Relaxed structures: P42/mnm MoO2(100) on P63mc CdSe(10-10)

7 cells of MoO2(100) on 3 of CdSe(10-10), with [012] along [0001]; the film is strained by +2.8% and −4.3% in the plane and +1.2% along its normal. The learned potential PET-MAD placed the film on the substrate, for up to three pairs of terminations. DFT then relaxed up to 6 Å on each side of the interface, with the rest of the substrate held and the rest of the film rigid, and the same atoms of each slab alone.

The interface (36 Cd, 35 Mo, 70 O and 36 Se atoms), relaxed in r2SCAN+rVV10:
177
Lattice="0 7.0487 0 -12.9854 0 0 0 0 48" pbc="T T F"
Se -10.822 4.154 6.842
Se -6.494 4.154 6.842
Se -2.165 4.154 6.842
Cd -10.818 6.536 7.679
Cd -6.49 6.536 7.679
Cd -2.161 6.536 7.679
Cd -8.657 3.524 8.191
Cd -4.328 3.524 8.191
Cd 0 3.524 8.191
Se -8.656 0.805 8.31
Se -4.327 0.805 8.31
Se 0.001 0.805 8.31
Se -8.658 4.354 10.745
Se -4.329 4.354 10.745
Se -0.001 4.354 10.745
Cd -8.656 7.003 10.83
Cd -4.328 7.003 10.83
Cd 0.001 7.003 10.83
Se -10.821 0.87 12.022
Se -6.493 0.87 12.022
Se -2.164 0.87 12.022
Cd -10.821 3.523 12.022
Cd -6.493 3.523 12.022
Cd -2.164 3.523 12.022
Se -10.821 4.394 14.521
Se -6.493 4.394 14.521
Se -2.164 4.394 14.521
Cd -10.821 7.047 14.521
Cd -6.493 7.047 14.521
Cd -2.164 7.047 14.521
Se -8.657 0.87 15.771
Se -4.329 0.87 15.771
Se 0 0.87 15.771
Cd -8.657 3.523 15.771
Cd -4.329 3.523 15.771
Cd 0 3.523 15.771
Se -8.657 4.394 18.27
Se -4.329 4.394 18.27
Se 0 4.394 18.27
Cd -8.657 7.047 18.27
Cd -4.329 7.047 18.27
Cd 0 7.047 18.27
Se -10.821 0.87 19.52
Se -6.493 0.87 19.52
Se -2.164 0.87 19.52
Cd -10.821 3.523 19.52
Cd -6.493 3.523 19.52
Cd -2.164 3.523 19.52
Se -10.821 4.394 22.018
Se -6.493 4.394 22.018
Se -2.164 4.394 22.018
Cd -10.821 7.047 22.018
Cd -6.493 7.047 22.018
Cd -2.164 7.047 22.018
Se -8.657 0.891 23.148
Cd -0.01 3.423 23.213
Cd -8.652 3.519 23.182
Cd -4.329 3.479 23.222
Se -4.35 0.838 23.391
Se -0.016 0.776 23.392
Cd -8.813 6.91 25.522
Se -12.898 4.301 25.704
Se -8.498 4.328 25.657
Se -4.089 4.513 25.673
Cd -4.529 0.121 26.013
Cd -0.046 6.972 26.025
Cd -10.688 3.124 26.51
Cd -6.215 3.498 26.669
Cd -2.013 3.247 26.881
Se -6.885 0.994 26.993
Se -10.698 0.592 27.061
Se -2.302 0.658 27.359
O -10.046 4.338 28.546
O -12.244 2.519 28.606
O -4.534 3.109 28.65
O -1.985 4.602 28.672
O -7.481 5.519 28.96
O -0.008 6.693 29.044
O -5.127 0.301 29.204
Mo -6.938 0.367 29.62
Mo -1.824 6.219 29.799
Mo -12.704 1.259 29.89
Mo -3.495 4.444 29.907
Mo -9.034 5.219 29.889
Mo -5.334 2.144 30.037
Mo -11.065 3.394 29.954
O -8.955 7.024 30.565
O -1.491 1.033 30.733
O -7.187 2.07 30.66
O -5.27 4.051 30.855
O -10.913 5.083 30.865
O -3.502 6.095 30.928
O -12.728 3.033 30.954
O -9.937 2.473 31.137
O -2.546 3.555 31.243
O -11.68 0.507 31.325
O -0.767 5.528 31.294
O -8.105 4.47 31.369
O -6.335 6.638 31.383
O -4.31 1.492 31.455
Mo -9.918 0.831 32.278
Mo -2.501 1.864 32.346
Mo -8.292 2.673 32.299
Mo -0.845 3.792 32.343
Mo -6.256 4.905 32.331
Mo -12.004 5.806 32.344
Mo -4.621 6.733 32.38
O -2.733 0.118 33.327
O -6.485 3.089 33.281
O -10.18 6.128 33.316
O -8.234 1.013 33.351
O -0.85 2.063 33.399
O -12.029 4.128 33.389
O -4.591 5.059 33.404
O -11.04 1.593 33.749
O -3.617 2.587 33.786
O -9.242 3.561 33.763
O -1.83 4.606 33.8
O -7.35 5.589 33.813
O -12.963 6.613 33.77
O -5.511 0.542 33.859
Mo -7.26 0.275 34.812
Mo -12.825 1.282 34.812
Mo -5.405 2.289 34.812
Mo -10.97 3.296 34.812
Mo -3.55 4.303 34.812
Mo -9.115 5.31 34.812
Mo -1.695 6.317 34.812
O -1.57 0.977 35.871
O -7.135 1.984 35.871
O -12.7 2.991 35.871
O -5.28 3.998 35.871
O -10.845 5.005 35.871
O -3.425 6.011 35.871
O -8.99 7.018 35.871
O -11.767 0.492 36.279
O -4.347 1.499 36.279
O -9.912 2.506 36.279
O -2.492 3.513 36.279
O -8.057 4.52 36.279
O -0.637 5.527 36.279
O -6.202 6.534 36.279
Mo -10.024 0.775 37.258
Mo -2.604 1.782 37.258
Mo -8.169 2.789 37.258
Mo -0.749 3.796 37.258
Mo -6.314 4.803 37.258
Mo -11.879 5.81 37.258
Mo -4.459 6.816 37.258
O -2.726 0.063 38.378
O -8.291 1.07 38.378
O -0.871 2.077 38.378
O -6.436 3.084 38.378
O -12.001 4.091 38.378
O -4.581 5.098 38.378
O -10.146 6.105 38.378
O -5.459 0.502 38.877
O -11.024 1.509 38.877
O -3.604 2.516 38.877
O -9.169 3.523 38.877
O -1.749 4.53 38.877
O -7.314 5.537 38.877
O -12.879 6.543 38.877
Mo -7.269 0.274 39.705
Mo -12.834 1.281 39.705
Mo -5.414 2.288 39.705
Mo -10.979 3.295 39.705
Mo -3.559 4.302 39.705
Mo -9.124 5.308 39.705
Mo -1.704 6.315 39.705
O -0.951 0.437 41.016
O -6.516 1.444 41.016
O -12.082 2.451 41.016
O -4.661 3.458 41.016
O -10.226 4.465 41.016
O -2.806 5.472 41.016
O -8.371 6.479 41.016

The strained slab of P42/mnm MoO2(100) alone (35 Mo and 70 O atoms), relaxed in r2SCAN+rVV10:
105
Lattice="0 7.0487 0 -12.9854 0 0 0 0 25.6" pbc="T T F"
O -11.356 2.385 6.636
O -2.06 5.425 6.634
O -5.692 1.35 6.703
O -3.851 3.267 6.742
O -9.373 4.364 6.724
O -7.597 6.349 6.701
O -12.947 0.159 6.881
Mo -6.946 0.608 7.955
Mo -12.402 1.629 8.003
Mo -10.68 3.656 7.958
Mo -3.228 4.643 7.952
Mo -1.411 6.584 8
Mo -5.065 2.568 8.059
Mo -8.747 5.609 8.056
O -8.817 0.433 8.645
O -1.318 1.418 8.643
O -6.976 2.449 8.645
O -12.551 3.479 8.65
O -5.086 4.449 8.665
O -10.642 5.483 8.696
O -3.302 6.472 8.659
O -9.716 2.884 9.32
O -2.28 3.882 9.324
O -11.49 0.831 9.378
O -4.03 1.807 9.392
O -7.75 4.817 9.406
O -0.41 5.88 9.355
O -6.013 6.919 9.354
Mo -9.634 1.144 10.393
Mo -2.191 2.16 10.381
Mo -7.977 2.991 10.386
Mo -0.5 4.039 10.397
Mo -5.905 5.192 10.396
Mo -11.599 6.08 10.403
Mo -4.264 7.025 10.4
O -2.407 0.356 11.294
O -6.128 3.372 11.293
O -11.675 4.343 11.341
O -9.816 6.385 11.331
O -7.922 1.304 11.386
O -0.487 2.322 11.383
O -4.195 5.334 11.384
O -5.166 0.83 11.847
O -10.702 1.852 11.83
O -3.28 2.857 11.814
O -8.888 3.854 11.823
O -1.445 4.865 11.84
O -6.991 5.876 11.833
O -12.585 6.873 11.823
Mo -6.908 0.558 12.854
Mo -12.473 1.565 12.854
Mo -5.053 2.572 12.854
Mo -10.618 3.579 12.854
Mo -3.198 4.586 12.854
Mo -8.763 5.593 12.854
Mo -1.343 6.6 12.854
O -8.638 0.253 13.913
O -1.218 1.26 13.913
O -6.783 2.267 13.913
O -12.348 3.274 13.913
O -4.928 4.281 13.913
O -10.493 5.288 13.913
O -3.073 6.295 13.913
O -11.415 0.775 14.322
O -3.995 1.782 14.322
O -9.56 2.789 14.322
O -2.14 3.796 14.322
O -7.705 4.803 14.322
O -0.285 5.81 14.322
O -5.85 6.817 14.322
Mo -4.107 0.051 15.3
Mo -9.673 1.058 15.3
Mo -2.252 2.065 15.3
Mo -7.818 3.072 15.3
Mo -0.397 4.079 15.3
Mo -5.963 5.086 15.3
Mo -11.528 6.093 15.3
O -2.374 0.346 16.42
O -7.939 1.353 16.42
O -0.519 2.36 16.42
O -6.085 3.367 16.42
O -11.65 4.374 16.42
O -4.229 5.381 16.42
O -9.795 6.388 16.42
O -5.107 0.785 16.92
O -10.673 1.792 16.92
O -3.252 2.799 16.92
O -8.818 3.806 16.92
O -1.397 4.813 16.92
O -6.963 5.82 16.92
O -12.528 6.827 16.92
Mo -6.917 0.557 17.747
Mo -12.482 1.564 17.747
Mo -5.062 2.571 17.747
Mo -10.627 3.578 17.747
Mo -3.207 4.585 17.747
Mo -8.772 5.591 17.747
Mo -1.352 6.599 17.747
O -0.6 0.72 19.059
O -6.165 1.727 19.059
O -11.73 2.734 19.059
O -4.31 3.741 19.059
O -9.875 4.748 19.059
O -2.455 5.755 19.059
O -8.02 6.762 19.059
